Relaxed structures from a DFT study of Al(N(CH3)2)2I adsorbed on Al-terminated Al3Ta(110)

They can include metastable forms and reference structures, such as a clean host or a free molecule. Learned potentials proposed many of the starting structures, and made any amorphous part.

A slab (Al67C4H12IN2Ta18), relaxed in rev-vdW-DF2 with the first 48 atoms held:
104
Lattice="10.8783 0 0 -2.7196 12.8247 0 0 0 25" pbc="T T F"
Al 1.36 2.138 6
Al 4.079 2.138 6
Al 6.799 2.138 6
Al 9.518 2.138 6
Al -1.36 6.412 6
Al 1.36 6.412 6
Al 4.079 6.412 6
Al 6.799 6.412 6
Al -1.36 10.687 6
Al 1.36 10.687 6
Al 4.079 10.687 6
Al 6.799 10.687 6
Al 0 0 7.36
Ta 2.72 0 7.36
Al 5.439 0 7.36
Ta 8.159 0 7.36
Ta 0 4.275 7.36
Al 2.72 4.275 7.36
Ta 5.439 4.275 7.36
Al 8.159 4.275 7.36
Al 0 8.55 7.36
Ta 2.72 8.55 7.36
Al 5.439 8.55 7.36
Ta 8.159 8.55 7.36
Al 1.36 2.138 8.72
Al 4.079 2.138 8.72
Al 6.799 2.138 8.72
Al 9.518 2.138 8.72
Al -1.36 6.412 8.72
Al 1.36 6.412 8.72
Al 4.079 6.412 8.72
Al 6.799 6.412 8.72
Al -1.36 10.687 8.72
Al 1.36 10.687 8.72
Al 4.079 10.687 8.72
Al 6.799 10.687 8.72
Ta 0 0 10.079
Al 2.72 0 10.079
Ta 5.439 0 10.079
Al 8.159 0 10.079
Al 0 4.275 10.079
Ta 2.72 4.275 10.079
Al 5.439 4.275 10.079
Ta 8.159 4.275 10.079
Ta 0 8.55 10.079
Al 2.72 8.55 10.079
Ta 5.439 8.55 10.079
Al 8.159 8.55 10.079
Al 1.361 2.134 11.417
Al 4.082 2.135 11.413
Al 6.802 2.141 11.414
Al 9.52 2.142 11.421
Al -1.359 6.415 11.449
Al 1.355 6.407 11.391
Al 4.077 6.407 11.41
Al 6.801 6.415 11.378
Al -1.36 10.685 11.45
Al 1.356 10.693 11.39
Al 4.078 10.692 11.412
Al 6.8 10.685 11.377
Ta 0.01 4.285 12.794
Ta 5.444 4.278 12.788
Ta 2.71 8.55 12.771
Ta 8.141 8.55 12.828
Ta 0.011 12.815 12.791
Ta 5.444 12.823 12.79
Al 5.405 8.55 12.949
Al 5.451 0.016 12.996
Al 2.731 4.258 12.996
Al 8.169 4.299 13.03
Al -0.008 8.551 13.007
Al -2.711 12.804 13.032
Al 1.397 6.394 13.992
Al 6.747 6.432 13.972
Al 1.394 10.708 13.992
Al 6.748 10.668 13.969
Al 1.36 2.137 14.057
Al 4.08 2.128 14.053
Al 6.806 2.144 14.055
Al 9.526 2.143 14.059
Al 4.071 6.418 14.052
Al 4.07 10.682 14.053
Al -1.317 6.39 14.197
Al -1.317 10.714 14.198
Al 8.384 8.551 15.614
N 9.349 6.86 16.157
N -1.538 10.247 16.158
H 7.513 11.357 16.349
H 7.534 5.733 16.36
H 0.466 7.58 16.386
H 0.466 9.552 16.4
H 9.025 4.857 16.802
C 8.519 5.839 16.842
C -2.381 11.263 16.835
H -1.884 12.249 16.792
C -0.255 6.933 16.902
C -0.267 10.19 16.911
H 0.193 5.926 16.985
H 0.169 11.203 16.993
I 6.242 8.546 17.172
H 8.342 6.117 17.894
H -0.414 7.321 17.923
H -0.427 9.802 17.932
H 8.32 10.989 17.888

A slab (Al67C4H12IN2Ta18), relaxed in rev-vdW-DF2 with the first 48 atoms held:
104
Lattice="10.8783 0 0 -2.7196 12.8247 0 0 0 25" pbc="T T F"
Al 1.36 2.138 6
Al 4.079 2.138 6
Al 6.799 2.138 6
Al 9.518 2.138 6
Al -1.36 6.412 6
Al 1.36 6.412 6
Al 4.079 6.412 6
Al 6.799 6.412 6
Al -1.36 10.687 6
Al 1.36 10.687 6
Al 4.079 10.687 6
Al 6.799 10.687 6
Al 0 0 7.36
Ta 2.72 0 7.36
Al 5.439 0 7.36
Ta 8.159 0 7.36
Ta 0 4.275 7.36
Al 2.72 4.275 7.36
Ta 5.439 4.275 7.36
Al 8.159 4.275 7.36
Al 0 8.55 7.36
Ta 2.72 8.55 7.36
Al 5.439 8.55 7.36
Ta 8.159 8.55 7.36
Al 1.36 2.138 8.72
Al 4.079 2.138 8.72
Al 6.799 2.138 8.72
Al 9.518 2.138 8.72
Al -1.36 6.412 8.72
Al 1.36 6.412 8.72
Al 4.079 6.412 8.72
Al 6.799 6.412 8.72
Al -1.36 10.687 8.72
Al 1.36 10.687 8.72
Al 4.079 10.687 8.72
Al 6.799 10.687 8.72
Ta 0 0 10.079
Al 2.72 0 10.079
Ta 5.439 0 10.079
Al 8.159 0 10.079
Al 0 4.275 10.079
Ta 2.72 4.275 10.079
Al 5.439 4.275 10.079
Ta 8.159 4.275 10.079
Ta 0 8.55 10.079
Al 2.72 8.55 10.079
Ta 5.439 8.55 10.079
Al 8.159 8.55 10.079
Al 1.358 2.139 11.418
Al 4.077 2.137 11.408
Al 6.805 2.139 11.417
Al 9.521 2.139 11.426
Al 1.358 6.403 11.405
Al 4.078 6.412 11.392
Al 6.798 6.42 11.376
Al -1.362 10.684 11.36
Al 1.361 10.69 11.409
Al 4.085 10.696 11.404
Al 9.514 6.409 11.461
Al 6.798 10.69 11.457
Ta 2.721 0.001 12.78
Ta 0.007 4.288 12.815
Ta 5.436 4.284 12.762
Ta 8.143 8.548 12.815
Ta 2.725 8.551 12.77
Ta 5.439 12.818 12.807
Al 0.012 8.51 12.945
Al 5.436 0.015 12.998
Al 2.723 4.261 12.998
Al 5.427 8.58 12.983
Al 8.155 12.81 13.037
Al 8.178 4.3 13.065
Al -1.306 10.676 13.925
Al 4.086 2.15 14.048
Al 1.386 6.404 14.025
Al 4.058 6.413 14.029
Al 6.74 6.35 13.989
Al 1.374 10.686 14.036
Al 4.065 10.706 14.024
Al 1.36 2.142 14.056
Al 6.8 2.145 14.052
Al 9.517 2.137 14.07
Al 6.806 10.703 14.233
Al -1.321 6.497 14.25
Al 7.824 8.386 15.525
H -0.196 8.895 15.957
N -1.534 7.246 16.183
N 7.181 10.16 16.215
H -1.666 10.849 16.345
H 5.124 9.761 16.598
H 0.527 7.456 16.718
C -0.394 8.064 16.654
H 8.421 5.418 16.782
I 5.841 6.855 16.813
C 8.247 10.948 16.875
H 7.991 12.022 16.894
C 5.967 10.3 17.05
C 9.191 6.117 17.131
H 5.696 11.368 17.131
H -0.729 5.57 17.198
H -0.596 8.477 17.659
H 8.402 10.604 17.914
H 8.915 6.468 18.14
H 6.129 9.896 18.064

A slab (Al67C4H12IN2Ta18), relaxed in rev-vdW-DF2 with the first 48 atoms held:
104
Lattice="10.8783 0 0 -2.7196 12.8247 0 0 0 25" pbc="T T F"
Al 1.36 2.138 6
Al 4.079 2.138 6
Al 6.799 2.138 6
Al 9.518 2.138 6
Al -1.36 6.412 6
Al 1.36 6.412 6
Al 4.079 6.412 6
Al 6.799 6.412 6
Al -1.36 10.687 6
Al 1.36 10.687 6
Al 4.079 10.687 6
Al 6.799 10.687 6
Al 0 0 7.36
Ta 2.72 0 7.36
Al 5.439 0 7.36
Ta 8.159 0 7.36
Ta 0 4.275 7.36
Al 2.72 4.275 7.36
Ta 5.439 4.275 7.36
Al 8.159 4.275 7.36
Al 0 8.55 7.36
Ta 2.72 8.55 7.36
Al 5.439 8.55 7.36
Ta 8.159 8.55 7.36
Al 1.36 2.138 8.72
Al 4.079 2.138 8.72
Al 6.799 2.138 8.72
Al 9.518 2.138 8.72
Al -1.36 6.412 8.72
Al 1.36 6.412 8.72
Al 4.079 6.412 8.72
Al 6.799 6.412 8.72
Al -1.36 10.687 8.72
Al 1.36 10.687 8.72
Al 4.079 10.687 8.72
Al 6.799 10.687 8.72
Ta 0 0 10.079
Al 2.72 0 10.079
Ta 5.439 0 10.079
Al 8.159 0 10.079
Al 0 4.275 10.079
Ta 2.72 4.275 10.079
Al 5.439 4.275 10.079
Ta 8.159 4.275 10.079
Ta 0 8.55 10.079
Al 2.72 8.55 10.079
Ta 5.439 8.55 10.079
Al 8.159 8.55 10.079
Al 1.357 2.132 11.416
Al 4.08 2.144 11.412
Al 6.8 2.144 11.415
Al 9.521 2.132 11.421
Al -1.36 6.416 11.409
Al 1.357 6.405 11.411
Al 4.081 6.405 11.41
Al 6.799 6.417 11.41
Al -1.363 10.68 11.438
Al 1.358 10.694 11.375
Al 4.082 10.694 11.377
Al 6.801 10.68 11.437
Ta 0 4.271 12.792
Ta 5.44 4.277 12.789
Ta 2.719 8.547 12.759
Ta 0.009 12.818 12.787
Ta 5.432 12.814 12.788
Ta 8.159 8.558 12.857
Al 5.441 0.042 12.971
Al 2.719 4.269 13.003
Al 8.16 4.277 13.031
Al 0.013 8.559 12.956
Al 5.427 8.559 12.954
Al 8.158 12.754 13.082
Al 1.37 6.408 14.043
Al 4.072 6.408 14.042
Al 1.412 10.713 13.965
Al 4.026 10.71 13.967
Al 1.356 2.126 14.051
Al 4.078 2.135 14.053
Al 6.806 2.134 14.059
Al 9.519 2.126 14.057
Al -1.343 6.41 14.053
Al 6.783 6.409 14.053
Al -1.24 10.685 14.164
Al 6.68 10.682 14.164
Al 8.159 8.979 15.661
H 5.413 8.347 15.89
H 0.031 8.358 15.891
N -1.17 10.114 16.128
N 6.605 10.11 16.127
H 0.924 9.805 16.438
H 4.512 9.791 16.43
C 5.473 9.246 16.523
C -0.034 9.255 16.526
H -1.786 12.092 16.648
H 7.209 12.092 16.651
C -1.149 11.287 17.029
C 6.576 11.282 17.029
H -0.121 11.689 17.073
H 5.546 11.678 17.072
I 8.159 6.866 17.268
H -0.149 8.928 17.574
H 5.585 8.923 17.573
H -1.462 11.02 18.053
H 6.888 11.017 18.054

A slab (Al67C4H12IN2Ta18), relaxed in rev-vdW-DF2 with the first 48 atoms held:
104
Lattice="10.8783 0 0 -2.7196 12.8247 0 0 0 25" pbc="T T F"
Al 1.36 2.138 6
Al 4.079 2.138 6
Al 6.799 2.138 6
Al 9.518 2.138 6
Al -1.36 6.412 6
Al 1.36 6.412 6
Al 4.079 6.412 6
Al 6.799 6.412 6
Al -1.36 10.687 6
Al 1.36 10.687 6
Al 4.079 10.687 6
Al 6.799 10.687 6
Al 0 0 7.36
Ta 2.72 0 7.36
Al 5.439 0 7.36
Ta 8.159 0 7.36
Ta 0 4.275 7.36
Al 2.72 4.275 7.36
Ta 5.439 4.275 7.36
Al 8.159 4.275 7.36
Al 0 8.55 7.36
Ta 2.72 8.55 7.36
Al 5.439 8.55 7.36
Ta 8.159 8.55 7.36
Al 1.36 2.138 8.72
Al 4.079 2.138 8.72
Al 6.799 2.138 8.72
Al 9.518 2.138 8.72
Al -1.36 6.412 8.72
Al 1.36 6.412 8.72
Al 4.079 6.412 8.72
Al 6.799 6.412 8.72
Al -1.36 10.687 8.72
Al 1.36 10.687 8.72
Al 4.079 10.687 8.72
Al 6.799 10.687 8.72
Ta 0 0 10.079
Al 2.72 0 10.079
Ta 5.439 0 10.079
Al 8.159 0 10.079
Al 0 4.275 10.079
Ta 2.72 4.275 10.079
Al 5.439 4.275 10.079
Ta 8.159 4.275 10.079
Ta 0 8.55 10.079
Al 2.72 8.55 10.079
Ta 5.439 8.55 10.079
Al 8.159 8.55 10.079
Al 1.357 2.145 11.436
Al 4.076 2.131 11.377
Al 6.801 2.131 11.375
Al 9.521 2.144 11.438
Al -1.36 6.409 11.409
Al 1.359 6.408 11.41
Al 4.077 6.419 11.411
Al 6.802 6.42 11.411
Al -1.363 10.693 11.421
Al 1.358 10.681 11.415
Al 4.079 10.681 11.412
Al 6.802 10.693 11.416
Ta 2.727 0.01 12.788
Ta 8.15 0.007 12.787
Ta 5.44 4.278 12.759
Ta 2.719 8.547 12.789
Ta 8.159 8.554 12.792
Ta -0.001 4.267 12.857
Al 2.732 4.266 12.955
Al 8.146 4.266 12.954
Al -0.001 8.548 13.031
Al 5.44 8.556 13.004
Al 2.718 12.783 12.971
Al 0 0.071 13.083
Al 4.132 2.114 13.966
Al 6.746 2.112 13.964
Al 4.087 6.416 14.043
Al 6.79 6.417 14.042
Al 1.376 6.416 14.053
Al 9.503 6.416 14.052
Al -1.36 10.698 14.057
Al 1.354 10.691 14.059
Al 4.081 10.69 14.053
Al 6.803 10.698 14.051
Al 1.477 2.142 14.163
Al 9.397 2.142 14.165
Al -0.002 3.848 15.66
H 2.752 4.462 15.899
H 8.134 4.485 15.886
N 1.546 2.709 16.128
N 9.32 2.719 16.128
H 3.64 3.01 16.441
H 7.227 3.045 16.427
C 2.683 3.563 16.53
C 8.19 3.587 16.52
H 0.919 0.734 16.643
H 9.919 0.739 16.662
C 1.558 1.535 17.027
C 9.285 1.55 17.034
H 2.584 1.128 17.073
H 8.254 1.155 17.07
I 0.005 5.958 17.269
H 2.569 3.886 17.58
H 8.301 3.912 17.569
H 1.245 1.801 18.051
H 9.591 1.819 18.06
